Relaxed structures from a DFT study of the Σ11 (441)/(-2-25)[1-10] asymmetric tilt grain boundary in fcc Al

They can include metastable forms and reference structures, such as a clean host or a free molecule. Learned potentials proposed many of the starting structures, and made any amorphous part.

One form of the boundary (Al80), relaxed in r2SCAN:
80
Lattice="2.8246 0 0 0 16.2264 -0.0127 0 -1.8523 28.5008" pbc="T T T"
Al 1.412 8.113 0
Al 0 14.269 0.394
Al 1.412 4.204 0.665
Al 0 10.301 1.068
Al 1.412 0.24 1.409
Al 0 6.417 1.76
Al 1.412 12.544 2.103
Al 0 2.455 2.342
Al 1.412 8.584 2.836
Al 0 14.75 3.193
Al 1.412 4.717 3.453
Al 0 10.854 3.827
Al 1.412 0.696 4.223
Al 0 6.869 4.72
Al 1.412 13.067 4.912
Al 0 2.91 4.999
Al 1.412 9.156 5.55
Al 0 15.334 6.123
Al 1.412 4.987 6.298
Al 0 11.252 6.627
Al 0 2.88 7.608
Al 1.412 7.472 7.585
Al 1.412 13.351 7.649
Al 1.412 0.584 8.173
Al 0 5.392 8.746
Al 1.412 10.147 8.776
Al 0 14.807 9.458
Al 1.412 3.219 9.913
Al 0 7.938 9.973
Al 1.412 12.561 10.354
Al 0 1.011 10.762
Al 1.412 5.717 11.146
Al 0 10.354 11.316
Al 1.412 15.04 11.852
Al 0 3.502 12.287
Al 1.412 8.161 12.451
Al 0 12.811 12.808
Al 1.412 1.279 13.237
Al 0 5.955 13.593
Al 1.412 10.603 13.79
Al 0 15.289 14.237
Al 1.412 3.749 14.71
Al 0 8.397 14.906
Al 1.412 13.073 15.263
Al 0 1.541 15.692
Al 1.412 6.19 16.048
Al 0 10.85 16.213
Al 1.412 -0.688 16.648
Al 0 3.998 17.183
Al 1.412 8.635 17.353
Al 0 13.341 17.738
Al 1.412 1.791 18.145
Al 0 6.414 18.527
Al 1.412 11.133 18.586
Al 0 -0.455 19.041
Al 1.412 4.205 19.724
Al 0 8.96 19.753
Al 1.412 13.768 20.326
Al 1.412 1.001 20.85
Al 1.412 6.879 20.915
Al 0 11.472 20.891
Al 0 3.1 21.873
Al 1.412 9.365 22.202
Al 0 -0.982 22.377
Al 1.412 5.196 22.949
Al 0 11.442 23.5
Al 1.412 1.284 23.587
Al 0 7.482 23.78
Al 1.412 13.656 24.276
Al 0 3.498 24.672
Al 1.412 9.635 25.046
Al 0 -0.398 25.306
Al 1.412 5.767 25.664
Al 0 11.897 26.157
Al 1.412 1.808 26.396
Al 0 7.935 26.739
Al 1.412 14.112 27.091
Al 0 4.05 27.431
Al 1.412 10.148 27.834
Al 0 0.083 28.105
